Relaxed structures from a DFT study of these cases:
- H2O adsorbed on a full inhibitor layer of chlorotrimethylsilane (bound by SiMe3Cl → SiC3H9* + Cl*; 2.0 per nm²) on bare W(110)
- the reaction C3H9Si* + H2O → C3H10Si + OH* at a full inhibitor layer of chlorotrimethylsilane (bound by SiMe3Cl → SiC3H9* + Cl*; 2.0 per nm²) on bare W(110)
- the reaction C3H9Si* + H2O → C3H10OSi + H* at a full inhibitor layer of chlorotrimethylsilane (bound by SiMe3Cl → SiC3H9* + Cl*; 2.0 per nm²) on bare W(110)

They can include metastable forms and reference structures, such as a clean host or a free molecule. Learned potentials proposed many of the starting structures, and made any amorphous part.

A slab (C9Cl3H27Si3W84), relaxed in r2SCAN+rVV10 with the first 42 atoms held:
126
Lattice="12.9382 0 0 -5.9863 11.47 0 0 0 27.5" pbc="T T F"
W 3.862 0.273 6
W 11.586 0.819 6
W 6.373 1.365 6
W 1.159 1.912 6
W 8.883 2.458 6
W 3.669 3.004 6
W -1.545 3.55 6
W 6.179 4.096 6
W 0.965 4.643 6
W 8.69 5.189 6
W 3.476 5.735 6
W -1.738 6.281 6
W 5.986 6.827 6
W 0.772 7.374 6
W 8.497 7.92 6
W 3.283 8.466 6
W -1.931 9.012 6
W 5.793 9.558 6
W 0.579 10.104 6
W -4.635 10.651 6
W 3.09 11.197 6
W 0 0 8.235
W 7.724 0.546 8.235
W 2.51 1.092 8.235
W 10.235 1.639 8.235
W 5.021 2.185 8.235
W -0.193 2.731 8.235
W 7.531 3.277 8.235
W 2.317 3.823 8.235
W 10.042 4.37 8.235
W 4.828 4.916 8.235
W -0.386 5.462 8.235
W 7.338 6.008 8.235
W 2.124 6.554 8.235
W -3.09 7.101 8.235
W 4.635 7.647 8.235
W -0.579 8.193 8.235
W 7.145 8.739 8.235
W 1.931 9.285 8.235
W -3.283 9.832 8.235
W 4.441 10.378 8.235
W -0.772 10.924 8.235
W 3.871 0.279 10.48
W 11.596 0.829 10.463
W 6.373 1.369 10.478
W 1.162 1.919 10.475
W 8.894 2.458 10.467
W 3.661 2.996 10.463
W -1.542 3.551 10.474
W 6.171 4.102 10.463
W 0.958 4.64 10.471
W 8.684 5.186 10.487
W 3.483 5.747 10.46
W -1.744 6.271 10.475
W 5.988 6.837 10.489
W 0.779 7.382 10.48
W 8.492 7.907 10.49
W 3.284 8.465 10.495
W -1.933 9.019 10.458
W 5.788 9.543 10.46
W 0.585 10.107 10.483
W -4.634 10.657 10.471
W 3.088 11.193 10.46
W 7.742 0.59 12.647
W 10.205 1.635 12.585
W 5.053 2.215 12.645
W 7.563 3.312 12.646
W 2.325 3.819 12.625
W 4.816 4.881 12.582
W -0.41 5.417 12.6
W 2.126 6.553 12.634
W -3.131 7.097 12.612
W -0.544 8.218 12.623
W 7.141 8.743 12.642
W -3.241 9.884 12.618
W 4.463 10.393 12.625
W -0.788 10.846 12.642
W 6.942 11.468 12.576
W 2.504 1.078 12.727
W -0.195 2.742 12.739
W 7.284 5.983 12.74
W 4.636 7.646 12.748
W 1.964 9.333 12.725
W 10.042 4.397 12.753
H 2.853 0.178 14.628
Cl 5.973 0.724 14.563
H -1.98 4.717 14.649
Cl 0.348 6.678 14.575
Cl -4.013 8.638 14.589
H -1.072 2.465 14.668
H 4.692 6.731 14.686
H 6.956 6.783 14.72
H 1.037 9.354 14.691
Si 1.625 2.594 14.819
Si 3.734 9.236 14.832
Si 8.272 4.432 14.864
C 2.446 0.947 15.345
C -0.197 2.496 15.38
C 10.092 4.702 15.37
C 7.315 5.981 15.415
C 4.357 7.53 15.403
C 1.916 9.391 15.386
H 10.305 0.005 15.828
H 1.732 0.369 15.936
H 3.466 3.9 15.906
H 1.959 4.83 15.931
H 6.41 5.624 15.907
H -2.761 5.673 15.864
H 3.546 7.03 15.939
H 1.82 10.364 15.871
H 5.706 10.373 15.883
H 3.319 1.203 15.951
H -0.337 1.581 15.96
H 8.195 2.214 16.043
H -0.39 3.37 16.005
C 2.385 3.833 16.045
C 4.623 10.442 16.005
H 6.608 3.002 16.09
H 10.351 3.9 16.064
H 7.933 6.533 16.127
H 5.21 7.682 16.066
H 1.703 8.592 16.1
C 7.683 3.171 16.155
H 4.364 10.171 17.036
H 2.18 3.48 17.063
H 7.908 3.579 17.147

A slab (C9Cl3H27Si3W84), relaxed in r2SCAN+rVV10 with the first 42 atoms held:
126
Lattice="12.9382 0 0 -5.9863 11.47 0 0 0 27.5" pbc="T T F"
W 3.862 0.273 6
W 11.586 0.819 6
W 6.373 1.365 6
W 1.159 1.912 6
W 8.883 2.458 6
W 3.669 3.004 6
W -1.545 3.55 6
W 6.179 4.096 6
W 0.965 4.643 6
W 8.69 5.189 6
W 3.476 5.735 6
W -1.738 6.281 6
W 5.986 6.827 6
W 0.772 7.374 6
W 8.497 7.92 6
W 3.283 8.466 6
W -1.931 9.012 6
W 5.793 9.558 6
W 0.579 10.104 6
W -4.635 10.651 6
W 3.09 11.197 6
W 0 0 8.235
W 7.724 0.546 8.235
W 2.51 1.092 8.235
W 10.235 1.639 8.235
W 5.021 2.185 8.235
W -0.193 2.731 8.235
W 7.531 3.277 8.235
W 2.317 3.823 8.235
W 10.042 4.37 8.235
W 4.828 4.916 8.235
W -0.386 5.462 8.235
W 7.338 6.008 8.235
W 2.124 6.554 8.235
W -3.09 7.101 8.235
W 4.635 7.647 8.235
W -0.579 8.193 8.235
W 7.145 8.739 8.235
W 1.931 9.285 8.235
W -3.283 9.832 8.235
W 4.441 10.378 8.235
W -0.772 10.924 8.235
W 3.86 0.277 10.489
W 11.592 0.835 10.461
W 6.377 1.369 10.479
W 1.16 1.914 10.497
W 8.892 2.456 10.467
W 3.666 3.002 10.461
W -1.54 3.548 10.475
W 6.176 4.104 10.469
W 0.952 4.638 10.464
W 8.687 5.181 10.48
W 3.481 5.748 10.463
W -1.744 6.275 10.475
W 5.985 6.832 10.472
W 0.789 7.386 10.458
W 8.499 7.918 10.487
W 3.288 8.474 10.481
W -1.922 9.018 10.471
W 5.793 9.551 10.47
W 0.58 10.11 10.483
W -4.63 10.664 10.484
W 3.087 11.189 10.462
W 0.002 0.004 12.625
W 7.74 0.595 12.648
W 10.209 1.627 12.582
W 2.323 3.849 12.632
W 4.834 4.893 12.586
W -0.352 5.462 12.575
W 2.109 6.541 12.586
W -3.102 7.047 12.596
W -0.567 8.211 12.631
W 7.097 8.699 12.592
W 4.422 10.395 12.619
W -0.798 10.918 12.628
W 2.552 1.133 12.729
W 5.062 2.228 12.652
W -0.184 2.716 12.744
W 7.57 3.33 12.654
W 10.082 4.365 12.744
W 7.341 6.033 12.749
W 4.623 7.653 12.74
W 1.907 9.285 12.726
W -3.25 9.881 12.694
Cl 6.006 0.728 14.584
H -1.929 4.634 14.641
Cl -2.247 8.252 14.599
H 0.94 9.173 14.617
Cl -5.139 9.992 14.571
H 2.988 0.337 14.699
H -1.039 2.396 14.685
H 4.768 6.757 14.672
H 7.141 6.964 14.651
Si 1.641 2.674 14.839
Si 8.302 4.523 14.842
Si 3.648 9.215 14.816
C 1.807 9.182 15.34
C 2.612 1.132 15.397
C -0.167 2.427 15.398
C 10.139 4.607 15.361
C 7.529 6.187 15.369
C 4.402 7.555 15.381
H -0.247 1.467 15.913
H 3.517 1.494 15.887
H 3.345 4.21 15.868
H 1.732 4.942 15.908
H -2.654 5.523 15.937
H 8.275 6.748 15.936
H 1.63 8.284 15.936
H 1.624 10.078 15.936
H 5.468 10.546 15.945
H 3.947 11.452 15.902
H 8.018 2.336 16.047
H 10.335 3.733 15.983
C 2.284 4.009 16.033
H 6.67 5.954 16
H 3.655 7.015 15.967
H 5.27 7.784 16.002
C 4.386 10.463 16.047
H 1.999 0.569 16.106
H -0.412 3.243 16.081
H 6.504 3.257 16.053
C 7.589 3.335 16.14
H 2.15 3.649 17.06
H 7.832 3.728 17.133
H 4.157 10.121 17.063

A slab (C6Cl3H19OSi2W84), relaxed in r2SCAN+rVV10 with the first 42 atoms held:
115
Lattice="12.9382 0 0 -5.9863 11.47 0 0 0 27.5" pbc="T T F"
W 3.862 0.273 6
W 11.586 0.819 6
W 6.373 1.365 6
W 1.159 1.912 6
W 8.883 2.458 6
W 3.669 3.004 6
W -1.545 3.55 6
W 6.179 4.096 6
W 0.965 4.643 6
W 8.69 5.189 6
W 3.476 5.735 6
W -1.738 6.281 6
W 5.986 6.827 6
W 0.772 7.374 6
W 8.497 7.92 6
W 3.283 8.466 6
W -1.931 9.012 6
W 5.793 9.558 6
W 0.579 10.104 6
W -4.635 10.651 6
W 3.09 11.197 6
W 0 0 8.235
W 7.724 0.546 8.235
W 2.51 1.092 8.235
W 10.235 1.639 8.235
W 5.021 2.185 8.235
W -0.193 2.731 8.235
W 7.531 3.277 8.235
W 2.317 3.823 8.235
W 10.042 4.37 8.235
W 4.828 4.916 8.235
W -0.386 5.462 8.235
W 7.338 6.008 8.235
W 2.124 6.554 8.235
W -3.09 7.101 8.235
W 4.635 7.647 8.235
W -0.579 8.193 8.235
W 7.145 8.739 8.235
W 1.931 9.285 8.235
W -3.283 9.832 8.235
W 4.441 10.378 8.235
W -0.772 10.924 8.235
W 3.868 0.282 10.468
W 11.581 0.821 10.457
W 6.378 1.373 10.478
W 1.153 1.904 10.465
W 8.892 2.461 10.472
W 3.667 3.016 10.456
W -1.545 3.553 10.462
W 6.182 4.107 10.475
W 0.968 4.651 10.469
W 8.691 5.189 10.491
W 3.492 5.75 10.473
W -1.746 6.273 10.492
W 5.989 6.83 10.476
W 0.786 7.377 10.491
W 8.491 7.911 10.482
W 3.281 8.462 10.491
W -1.923 9.015 10.462
W 5.791 9.551 10.479
W 0.585 10.111 10.476
W -4.634 10.649 10.472
W 3.085 11.19 10.466
W 7.744 0.593 12.643
W 2.518 1.136 12.618
W 10.229 1.629 12.602
W -0.162 2.708 12.613
W 7.561 3.323 12.65
W 2.354 3.772 12.591
W 4.846 4.895 12.593
W -0.321 5.383 12.632
W -3.081 7.079 12.633
W -0.626 8.287 12.616
W 7.111 8.715 12.608
W -3.302 9.926 12.625
W 4.418 10.385 12.626
W -0.835 10.903 12.638
W -0.009 0.033 12.654
W 5.043 2.217 12.661
W 2.131 6.552 12.673
W 4.623 7.646 12.746
W 1.895 9.278 12.732
W 10.107 4.37 12.751
W 7.361 6.033 12.756
O 0.834 6.022 14.306
Cl 5.985 0.726 14.565
H -1.886 4.589 14.638
H 0.948 9.165 14.628
Cl -5.014 9.995 14.58
H 4.8 6.757 14.669
H 7.222 6.945 14.671
Si 8.337 4.479 14.845
H 0.471 6.773 14.797
Cl -1.862 7.759 14.778
Si 3.664 9.211 14.822
C 10.182 4.466 15.348
C 1.822 9.194 15.345
C 7.616 6.163 15.382
C 4.409 7.543 15.379
H 10.39 3.523 15.854
H 8.39 6.715 15.921
H 3.656 6.988 15.944
H 1.637 10.103 15.919
H 5.492 10.546 15.936
H 3.973 11.449 15.901
H 7.997 2.285 16.017
H -2.605 5.309 16.026
H 6.77 5.957 16.041
H 5.266 7.77 16.015
H 1.658 8.318 15.979
C 4.41 10.46 16.042
H 6.508 3.247 16.05
C 7.595 3.293 16.125
H 7.862 3.667 17.12
H 4.185 10.117 17.058

A slab (C6Cl3H19OSi2W84), relaxed in r2SCAN+rVV10 with the first 42 atoms held:
115
Lattice="12.9382 0 0 -5.9863 11.47 0 0 0 27.5" pbc="T T F"
W 3.862 0.273 6
W 11.586 0.819 6
W 6.373 1.366 6
W 1.159 1.912 6
W 8.883 2.458 6
W 3.669 3.004 6
W -1.545 3.55 6
W 6.18 4.096 6
W 0.966 4.643 6
W 8.69 5.189 6
W 3.476 5.735 6
W -1.738 6.281 6
W 5.986 6.827 6
W 0.772 7.374 6
W 8.497 7.92 6
W 3.283 8.466 6
W -1.931 9.012 6
W 5.793 9.558 6
W 0.579 10.104 6
W -4.635 10.651 6
W 3.09 11.197 6
W 0 0 8.235
W 7.724 0.546 8.235
W 2.51 1.092 8.235
W 10.235 1.639 8.235
W 5.021 2.185 8.235
W -0.193 2.731 8.235
W 7.531 3.277 8.235
W 2.317 3.823 8.235
W 10.042 4.37 8.235
W 4.828 4.916 8.235
W -0.386 5.462 8.235
W 7.338 6.008 8.235
W 2.124 6.554 8.235
W -3.09 7.1 8.235
W 4.635 7.647 8.235
W -0.579 8.193 8.235
W 7.145 8.739 8.235
W 1.931 9.285 8.235
W -3.283 9.832 8.235
W 4.442 10.378 8.235
W -0.772 10.924 8.235
W 3.864 0.276 10.476
W 11.583 0.822 10.452
W 6.374 1.366 10.477
W 1.156 1.909 10.478
W 8.884 2.456 10.465
W 3.663 3.002 10.455
W -1.544 3.56 10.482
W 6.172 4.105 10.475
W 0.964 4.639 10.476
W 8.687 5.181 10.489
W 3.479 5.744 10.48
W -1.751 6.27 10.488
W 5.99 6.831 10.476
W 0.774 7.369 10.488
W 8.492 7.909 10.479
W 3.292 8.476 10.465
W -1.921 9.013 10.457
W 5.8 9.555 10.477
W 0.582 10.111 10.478
W -4.629 10.648 10.474
W 3.086 11.19 10.465
W 7.735 0.589 12.635
W 2.498 1.163 12.624
W 10.221 1.607 12.604
W -0.219 2.668 12.621
W 4.859 4.891 12.584
W 2.172 6.609 12.591
W -3.069 7.065 12.603
W -0.56 8.263 12.612
W 7.126 8.701 12.605
W -3.281 9.887 12.636
W 4.428 10.369 12.626
W -0.845 10.885 12.647
W 12.929 0.014 12.664
W 5.012 2.226 12.651
W 7.532 3.31 12.653
W 2.296 3.794 12.651
W 10.06 4.301 12.741
W -0.4 5.407 12.706
W 4.647 7.64 12.741
W 1.916 9.259 12.727
W 7.374 6.02 12.755
O 1.395 5.285 14.054
Cl 5.98 0.725 14.56
Cl -1.291 6.998 14.597
H 0.974 9.173 14.643
Cl -5.007 10.005 14.571
H -1.978 4.302 14.714
H 4.823 6.759 14.688
H 7.287 6.961 14.666
Si 3.687 9.209 14.827
Si 8.259 4.44 14.868
H 1.399 5.324 15.017
C 10.082 4.276 15.411
C 7.672 6.182 15.385
C 4.454 7.554 15.397
C 1.846 9.179 15.356
H 10.174 3.303 15.895
H 8.5 6.703 15.873
H 1.671 10.08 15.949
H 5.501 10.573 15.933
H 3.966 11.447 15.912
H 6.324 3.344 16.045
H 3.719 7.015 16
H 5.326 7.795 16.008
H 1.666 8.292 15.966
C 4.423 10.465 16.047
H 7.754 2.298 16.079
H -2.639 5.076 16.123
H 6.846 6.05 16.086
C 7.409 3.33 16.15
H 7.674 3.712 17.143
H 4.212 10.115 17.065

A slab (C9Cl3H29OSi3W84), relaxed in r2SCAN+rVV10 with the first 42 atoms held:
129
Lattice="12.9382 0 0 -5.9863 11.47 0 0 0 27.5" pbc="T T F"
W 3.862 0.273 6
W 11.586 0.819 6
W 6.373 1.365 6
W 1.159 1.912 6
W 8.883 2.458 6
W 3.669 3.004 6
W -1.545 3.55 6
W 6.179 4.096 6
W 0.965 4.643 6
W 8.69 5.189 6
W 3.476 5.735 6
W -1.738 6.281 6
W 5.986 6.827 6
W 0.772 7.374 6
W 8.497 7.92 6
W 3.283 8.466 6
W -1.931 9.012 6
W 5.793 9.558 6
W 0.579 10.104 6
W -4.635 10.651 6
W 3.09 11.197 6
W 0 0 8.235
W 7.724 0.546 8.235
W 2.51 1.092 8.235
W 10.235 1.639 8.235
W 5.021 2.185 8.235
W -0.193 2.731 8.235
W 7.531 3.277 8.235
W 2.317 3.823 8.235
W 10.042 4.37 8.235
W 4.828 4.916 8.235
W -0.386 5.462 8.235
W 7.338 6.008 8.235
W 2.124 6.554 8.235
W -3.09 7.101 8.235
W 4.635 7.647 8.235
W -0.579 8.193 8.235
W 7.145 8.739 8.235
W 1.931 9.285 8.235
W -3.283 9.832 8.235
W 4.441 10.378 8.235
W -0.772 10.924 8.235
W 3.865 0.275 10.483
W 11.591 0.829 10.459
W 6.373 1.372 10.478
W 1.165 1.917 10.476
W 8.892 2.461 10.465
W 3.663 2.994 10.464
W -1.539 3.552 10.472
W 6.171 4.105 10.463
W 0.961 4.637 10.47
W 8.688 5.189 10.487
W 3.484 5.746 10.459
W -1.747 6.271 10.478
W 5.99 6.842 10.49
W 0.779 7.382 10.483
W 8.493 7.908 10.489
W 3.284 8.468 10.498
W -1.933 9.018 10.461
W 5.792 9.544 10.466
W 0.587 10.112 10.474
W -4.635 10.652 10.469
W 3.09 11.195 10.459
W 12.917 0.009 12.562
W 10.207 1.64 12.586
W 5.054 2.214 12.644
W 7.562 3.319 12.641
W 2.335 3.812 12.623
W 4.824 4.888 12.581
W -0.399 5.405 12.596
W 2.134 6.546 12.637
W -3.126 7.096 12.632
W -0.518 8.222 12.602
W -3.232 9.84 12.63
W 4.443 10.411 12.637
W -0.767 10.865 12.629
W 7.741 0.598 12.653
W 2.507 1.06 12.728
W -0.187 2.735 12.738
W 7.317 6.025 12.737
W 4.603 7.645 12.731
W 7.118 8.763 12.659
W 1.962 9.342 12.731
W 10.054 4.395 12.754
H 2.855 0.168 14.648
Cl 5.97 0.726 14.571
H -1.963 4.69 14.64
Cl 0.355 6.653 14.57
H 0.982 9.309 14.644
H -1.043 2.454 14.68
H 4.712 6.802 14.705
H 7.002 6.81 14.676
Si 1.652 2.595 14.82
Si 8.279 4.447 14.849
Cl -2.832 8.42 14.816
O 7.178 9.001 14.95
Si 3.697 9.286 14.852
H 6.937 9.938 14.999
H 8.128 8.93 15.193
C 2.485 0.956 15.363
C -0.168 2.499 15.39
C 10.107 4.646 15.359
C 7.395 6.04 15.387
C 4.353 7.59 15.422
C 1.853 9.368 15.351
H 1.711 10.329 15.846
H 9.979 0.043 15.949
H 3.378 1.22 15.935
H 3.491 3.91 15.902
H 1.98 4.833 15.933
H -2.729 5.587 15.904
H 1.786 0.408 16
H -0.307 1.59 15.981
H 8.124 2.239 16.04
H -0.363 3.378 16.007
C 2.412 3.838 16.044
H 10.348 3.803 16.007
H 6.51 5.738 15.95
H 8.066 6.615 16.029
H 3.557 7.069 15.961
H 6.564 3.08 16.076
C 7.644 3.213 16.145
H 5.208 7.763 16.077
H 1.658 8.552 16.05
C 4.391 10.514 16.14
H 5.478 10.585 16.163
H 2.213 3.483 17.062
H 7.879 3.617 17.136
H 4.058 10.186 17.132

A slab (C9Cl3H29OSi3W84), relaxed in r2SCAN+rVV10 with the first 42 atoms held:
129
Lattice="12.9382 0 0 -5.9863 11.47 0 0 0 27.5" pbc="T T F"
W 3.862 0.273 6
W 11.586 0.819 6
W 6.373 1.365 6
W 1.159 1.912 6
W 8.883 2.458 6
W 3.669 3.004 6
W -1.545 3.55 6
W 6.179 4.096 6
W 0.965 4.643 6
W 8.69 5.189 6
W 3.476 5.735 6
W -1.738 6.281 6
W 5.986 6.827 6
W 0.772 7.374 6
W 8.497 7.92 6
W 3.283 8.466 6
W -1.931 9.012 6
W 5.793 9.558 6
W 0.579 10.104 6
W -4.635 10.651 6
W 3.09 11.197 6
W 0 0 8.235
W 7.724 0.546 8.235
W 2.51 1.092 8.235
W 10.235 1.639 8.235
W 5.021 2.185 8.235
W -0.193 2.731 8.235
W 7.531 3.277 8.235
W 2.317 3.823 8.235
W 10.042 4.37 8.235
W 4.828 4.916 8.235
W -0.386 5.462 8.235
W 7.338 6.008 8.235
W 2.124 6.554 8.235
W -3.09 7.101 8.235
W 4.635 7.647 8.235
W -0.579 8.193 8.235
W 7.145 8.739 8.235
W 1.931 9.285 8.235
W -3.283 9.832 8.235
W 4.441 10.378 8.235
W -0.772 10.924 8.235
W 3.867 0.275 10.481
W 11.593 0.828 10.464
W 6.374 1.373 10.479
W 1.163 1.915 10.477
W 8.893 2.46 10.467
W 3.662 2.994 10.464
W -1.541 3.551 10.473
W 6.171 4.105 10.463
W 0.961 4.636 10.471
W 8.687 5.191 10.489
W 3.483 5.744 10.459
W -1.746 6.271 10.478
W 5.99 6.843 10.489
W 0.779 7.38 10.482
W 8.495 7.91 10.486
W 3.284 8.465 10.497
W -1.933 9.019 10.461
W 5.792 9.546 10.463
W 0.588 10.111 10.475
W -4.635 10.654 10.472
W 3.09 11.196 10.46
W 12.922 0.006 12.571
W 10.199 1.643 12.588
W 5.055 2.214 12.647
W 7.561 3.324 12.646
W 2.335 3.809 12.625
W 4.824 4.889 12.581
W -0.399 5.405 12.599
W 2.135 6.547 12.638
W -3.125 7.097 12.632
W -0.516 8.22 12.604
W -3.224 9.836 12.625
W 4.433 10.41 12.625
W -0.766 10.863 12.629
W 7.736 0.602 12.655
W 2.515 1.062 12.725
W -0.189 2.735 12.738
W 7.314 6.032 12.731
W 4.607 7.648 12.723
W 7.117 8.771 12.651
W 1.958 9.341 12.728
W 10.052 4.397 12.756
H 2.849 0.146 14.609
Cl 5.965 0.727 14.574
H -1.966 4.687 14.646
Cl 0.356 6.654 14.574
H -1.055 2.457 14.674
H 7.031 6.817 14.681
H 0.982 9.334 14.668
Si 1.643 2.573 14.813
H 4.727 6.819 14.767
Cl -2.849 8.408 14.825
Si 3.676 9.281 14.839
Si 8.277 4.457 14.854
O 7.247 9.203 14.897
H 8.12 8.87 15.207
C 2.448 0.914 15.335
C -0.178 2.492 15.382
C 10.106 4.648 15.367
C 7.405 6.057 15.415
H 6.556 8.746 15.393
C 1.85 9.383 15.379
C 4.323 7.591 15.469
H 9.965 0.053 15.888
H 1.723 0.341 15.917
H 3.321 1.154 15.946
H 3.496 3.862 15.902
H 1.996 4.803 15.931
H -2.722 5.589 15.911
H 1.722 10.348 15.872
H 5.534 10.697 15.871
H -0.321 1.583 15.972
H 8.113 2.251 16.044
H -0.364 3.372 16.002
C 2.415 3.802 16.042
H 10.344 3.804 16.015
H 6.518 5.759 15.976
H 3.495 7.069 15.956
C 4.464 10.554 16.025
H 6.556 3.096 16.08
H 8.091 6.616 16.057
H 1.646 8.571 16.079
C 7.637 3.227 16.151
H 5.11 7.735 16.219
H 2.21 3.45 17.06
H 7.874 3.626 17.144
H 4.294 10.222 17.057

A slab (C9Cl3H27Si3W84), relaxed in r2SCAN+rVV10 with the first 42 atoms held:
126
Lattice="12.9382 0 0 -5.9863 11.47 0 0 0 27.5" pbc="T T F"
W 3.862 0.273 6
W 11.586 0.819 6
W 6.373 1.365 6
W 1.159 1.912 6
W 8.883 2.458 6
W 3.669 3.004 6
W -1.545 3.55 6
W 6.179 4.096 6
W 0.965 4.643 6
W 8.69 5.189 6
W 3.476 5.735 6
W -1.738 6.281 6
W 5.986 6.827 6
W 0.772 7.374 6
W 8.497 7.92 6
W 3.283 8.466 6
W -1.931 9.012 6
W 5.793 9.558 6
W 0.579 10.104 6
W -4.635 10.651 6
W 3.09 11.197 6
W 0 0 8.235
W 7.724 0.546 8.235
W 2.51 1.092 8.235
W 10.235 1.639 8.235
W 5.021 2.185 8.235
W -0.193 2.731 8.235
W 7.531 3.277 8.235
W 2.317 3.823 8.235
W 10.042 4.37 8.235
W 4.828 4.916 8.235
W -0.386 5.462 8.235
W 7.338 6.008 8.235
W 2.124 6.554 8.235
W -3.09 7.101 8.235
W 4.635 7.647 8.235
W -0.579 8.193 8.235
W 7.145 8.739 8.235
W 1.931 9.285 8.235
W -3.283 9.832 8.235
W 4.441 10.378 8.235
W -0.772 10.924 8.235
W 3.871 0.279 10.48
W 11.596 0.829 10.463
W 6.373 1.369 10.478
W 1.162 1.919 10.476
W 8.894 2.457 10.467
W 3.661 2.996 10.463
W -1.542 3.551 10.474
W 6.171 4.102 10.463
W 0.958 4.64 10.471
W 8.684 5.186 10.487
W 3.482 5.747 10.461
W -1.744 6.27 10.476
W 5.988 6.837 10.49
W 0.779 7.383 10.48
W 8.492 7.907 10.49
W 3.284 8.466 10.496
W -1.933 9.019 10.458
W 5.789 9.544 10.46
W 0.585 10.107 10.483
W -4.633 10.657 10.471
W 3.088 11.193 10.46
W 7.743 0.59 12.646
W 10.204 1.635 12.585
W 5.052 2.214 12.645
W 7.563 3.312 12.646
W 2.326 3.817 12.626
W 4.815 4.882 12.581
W -0.41 5.417 12.6
W 2.126 6.554 12.633
W -3.133 7.097 12.611
W -0.542 8.218 12.624
W 7.14 8.744 12.641
W -3.24 9.885 12.617
W 4.464 10.394 12.625
W -0.787 10.846 12.643
W 6.941 11.467 12.577
W 2.505 1.078 12.728
W -0.194 2.742 12.739
W 7.283 5.983 12.741
W 4.636 7.647 12.75
W 1.965 9.334 12.727
W 10.041 4.397 12.753
H 2.853 0.175 14.624
Cl 5.974 0.727 14.562
H -1.979 4.717 14.646
Cl 0.342 6.681 14.575
Cl -4.012 8.637 14.587
H -1.071 2.466 14.673
H 4.693 6.732 14.687
H 6.954 6.783 14.717
H 1.037 9.354 14.686
Si 1.626 2.591 14.818
Si 3.736 9.239 14.832
Si 8.272 4.433 14.862
C 2.445 0.943 15.342
C -0.196 2.499 15.383
C 10.093 4.704 15.367
C 7.314 5.981 15.412
C 4.36 7.533 15.404
C 1.916 9.391 15.382
H 10.297 0.005 15.836
H 1.73 0.363 15.931
H 3.317 1.198 15.95
H 3.473 3.895 15.894
H 1.97 4.83 15.924
H 6.408 5.624 15.904
H -2.76 5.675 15.861
H 3.55 7.034 15.943
H 1.818 10.363 15.868
H 5.704 10.38 15.887
H -0.336 1.586 15.967
H 8.199 2.216 16.043
H -0.386 3.376 16.005
C 2.393 3.832 16.038
C 4.621 10.443 16.009
H 6.612 3.003 16.096
H 10.35 3.901 16.061
H 7.931 6.534 16.124
H 5.215 7.686 16.064
H 1.703 8.59 16.095
C 7.687 3.173 16.156
H 4.364 10.168 17.039
H 2.193 3.482 17.058
H 7.916 3.581 17.147

A slab (C6Cl3H19Si2W84), relaxed in r2SCAN+rVV10 with the first 42 atoms held:
114
Lattice="12.9382 0 0 -5.9863 11.47 0 0 0 27.5" pbc="T T F"
W 3.862 0.273 6
W 11.586 0.819 6
W 6.373 1.366 6
W 1.159 1.912 6
W 8.883 2.458 6
W 3.669 3.004 6
W -1.545 3.55 6
W 6.18 4.096 6
W 0.966 4.643 6
W 8.69 5.189 6
W 3.476 5.735 6
W -1.738 6.281 6
W 5.986 6.827 6
W 0.772 7.374 6
W 8.497 7.92 6
W 3.283 8.466 6
W -1.931 9.012 6
W 5.793 9.558 6
W 0.579 10.104 6
W -4.635 10.651 6
W 3.09 11.197 6
W 0 0 8.235
W 7.724 0.546 8.235
W 2.51 1.092 8.235
W 10.235 1.639 8.235
W 5.021 2.185 8.235
W -0.193 2.731 8.235
W 7.531 3.277 8.235
W 2.317 3.823 8.235
W 10.042 4.37 8.235
W 4.828 4.916 8.235
W -0.386 5.462 8.235
W 7.338 6.008 8.235
W 2.124 6.554 8.235
W -3.09 7.1 8.235
W 4.635 7.647 8.235
W -0.579 8.193 8.235
W 7.145 8.739 8.235
W 1.931 9.285 8.235
W -3.283 9.832 8.235
W 4.442 10.378 8.235
W -0.772 10.924 8.235
W 3.87 0.276 10.474
W 11.591 0.823 10.459
W 6.371 1.37 10.477
W 1.16 1.908 10.462
W 8.89 2.46 10.467
W 3.659 3.01 10.46
W -1.548 3.551 10.465
W 6.17 4.104 10.469
W 0.969 4.646 10.471
W 8.683 5.186 10.487
W 3.485 5.75 10.471
W -1.741 6.271 10.479
W 5.99 6.837 10.489
W 0.78 7.382 10.487
W 8.494 7.91 10.495
W 3.285 8.465 10.498
W -1.931 9.016 10.462
W 5.79 9.549 10.465
W 0.586 10.106 10.481
W -4.632 10.647 10.467
W 3.089 11.196 10.463
W 0.009 0.023 12.608
W 7.748 0.601 12.642
W 2.49 1.083 12.628
W 10.219 1.644 12.605
W -0.183 2.736 12.623
W 7.546 3.317 12.643
W 2.303 3.781 12.615
W 4.835 4.901 12.602
W -0.405 5.388 12.61
W -3.133 7.106 12.614
W -0.534 8.216 12.627
W 7.147 8.757 12.644
W 4.473 10.407 12.625
W -0.793 10.843 12.647
W 5.018 2.195 12.654
W 7.283 5.982 12.748
W 2.133 6.573 12.672
W 1.972 9.334 12.722
W -3.243 9.908 12.655
W 10.041 4.393 12.758
W 4.655 7.675 12.754
H 3.107 5.15 13.696
Cl 5.987 0.726 14.549
H -1.953 4.684 14.634
Cl 0.322 6.68 14.57
Cl -4.006 8.62 14.583
H 4.768 6.769 14.68
H 6.996 6.771 14.734
H 1.04 9.357 14.676
Si 3.739 9.248 14.832
Si 8.289 4.407 14.869
C 10.124 4.637 15.359
C 7.356 5.968 15.427
C 4.384 7.548 15.395
C 1.918 9.385 15.375
H 10.274 0.028 15.821
H -2.724 5.582 15.9
H 6.454 5.625 15.933
H 3.579 7.019 15.911
H 1.817 10.351 15.873
H 5.693 10.426 15.885
H 8.195 2.185 16.031
H 10.4 3.799 16.002
C 4.609 10.47 15.998
H 6.615 2.99 16.098
H 7.988 6.52 16.128
H 5.222 7.717 16.074
H 1.704 8.576 16.076
C 7.693 3.146 16.153
H 4.347 10.193 17.026
H 7.934 3.545 17.145
